Relaxed surfaces of Mg3SSe2 (I-4m2)

Miller indices refer to the conventional cell with roughly a = 4.1 Å, c = 17.4 Å. A slab's termination, or an adsorbate's site, needn't be the most stable one. Unless it was free, the lattice is the bulk crystal's, which may come from another functional.

A (116) slab (15 Mg, 5 S and 10 Se atoms), relaxed in r2SCAN+rVV10:
30
Lattice="5.8389 0 0 0 12.3676 0 0 0 22.7123" pbc="T T F"
Se 0.042 4.101 6.991
Se 0.026 8.307 7.103
S 5.808 12.293 7.259
Mg 4.717 1.991 7.585
Mg 4.658 6.189 7.562
Mg 4.555 10.333 7.673
Mg 1.364 4.122 9.167
Mg 1.379 12.265 9.224
Se 2.825 2.018 9.253
Se 2.821 6.223 9.289
Mg 1.327 8.31 9.291
S 2.822 10.274 9.355
Se 5.778 4.147 11.332
Mg 4.292 10.221 11.334
Mg 4.286 2.049 11.356
Mg 4.292 6.244 11.379
S 5.763 8.233 11.356
Se 5.778 12.318 11.38
S 2.822 6.192 13.357
Mg 1.327 8.155 13.421
Se 2.821 10.242 13.424
Se 2.825 2.08 13.459
Mg 1.379 4.2 13.489
Mg 1.364 12.343 13.545
Mg 4.555 6.132 15.039
Mg 4.717 2.107 15.127
Mg 4.658 10.276 15.15
S 5.808 4.172 15.453
Se 0.026 8.158 15.61
Se 0.042 12.364 15.721

A (100) slab (15 Mg, 5 S and 10 Se atoms), relaxed in r2SCAN+rVV10:
30
Lattice="4.1287 0 0 0 17.464 0 0 0 22.5775" pbc="T T F"
Se 0 5.887 6.997
Se 0 11.528 6.974
S 0 0.018 7.162
Mg 2.064 1.128 7.501
Mg 2.064 12.79 7.517
Mg 2.064 7.124 7.582
Mg 0 4.493 9.127
Mg 0 10.194 9.142
Se 2.064 2.978 9.215
Se 2.064 14.663 9.212
Mg 0 16.183 9.203
S 2.064 8.846 9.265
S 0 0.073 11.289
Mg 2.064 1.462 11.289
Se 0 5.937 11.289
Mg 2.064 7.464 11.289
Se 0 11.648 11.289
Mg 2.064 13.168 11.289
S 2.064 8.846 13.312
Se 2.064 2.978 13.362
Mg 0 10.194 13.435
Se 2.064 14.663 13.366
Mg 0 16.183 13.374
Mg 0 4.493 13.45
Mg 2.064 7.124 14.996
Mg 2.064 1.128 15.077
Mg 2.064 12.79 15.061
S 0 0.018 15.416
Se 0 5.887 15.581
Se 0 11.528 15.603

A (114) slab (30 Mg, 10 S and 20 Se atoms), relaxed in r2SCAN+rVV10 with the first 22 atoms held:
60
Lattice="10.9025 0 0 -3.1271 11.2514 0 0 0 26.4544" pbc="T T F"
Mg 0.83 4.776 11.263
Mg -0.734 10.401 11.263
Se -0.766 2.817 11.64
Se -2.33 8.443 11.64
Mg 7.754 3.67 12.014
Mg 6.191 9.296 12.014
Se 6.154 1.71 12.388
Se 4.591 7.336 12.388
Mg 3.776 2.565 12.765
Mg 2.213 8.19 12.765
S 2.303 0.64 13.227
S 0.739 6.266 13.227
Mg 0.048 1.528 13.689
Mg -1.516 7.154 13.689
Se 7.791 5.195 14.066
Se 6.227 10.821 14.066
Mg 6.972 0.423 14.441
Mg 5.409 6.048 14.441
Se 3.809 4.089 14.815
Se 2.245 9.714 14.815
Mg 1.431 4.943 15.192
Mg -0.133 10.569 15.192
Se 7.99 7.512 7.245
Se 9.224 2.692 7.349
Mg 9.127 5.177 7.547
Mg 5.831 8.417 8.233
S 3.92 7.007 8.343
S 5.342 1.285 8.425
Mg 7.014 2.894 8.432
Se 1.566 0.283 9.128
Se 0.114 6.016 9.126
Mg 1.854 7.832 9.1
Mg 3.257 2.054 9.223
Mg 10.213 1.376 9.42
Mg 8.734 7.106 9.605
Se 5.513 10.495 9.798
Se 7.064 4.977 9.932
Mg 6.223 0.075 10.321
Mg 4.619 5.773 10.302
S 3.099 3.894 10.814
S 1.529 9.488 10.816
S -0.059 3.014 15.635
S -1.6 8.627 15.635
Mg 7.019 9.371 16.135
Mg 8.573 3.861 16.154
Se 6.932 1.886 16.531
Se 5.34 7.438 16.655
Mg 4.433 2.868 16.835
Mg 2.877 8.428 17.042
Se 3.045 0.763 17.307
Mg 0.645 1.441 17.303
Se 1.478 6.338 17.336
Mg -0.902 6.967 17.284
Mg 8.008 0.098 18.024
S 8.539 5.284 18.087
S 7.155 10.865 18.051
Mg 6.187 5.514 18.223
Mg 5.055 1.029 18.923
Se 3.081 10.072 19.118
Se 4.81 3.613 19.2
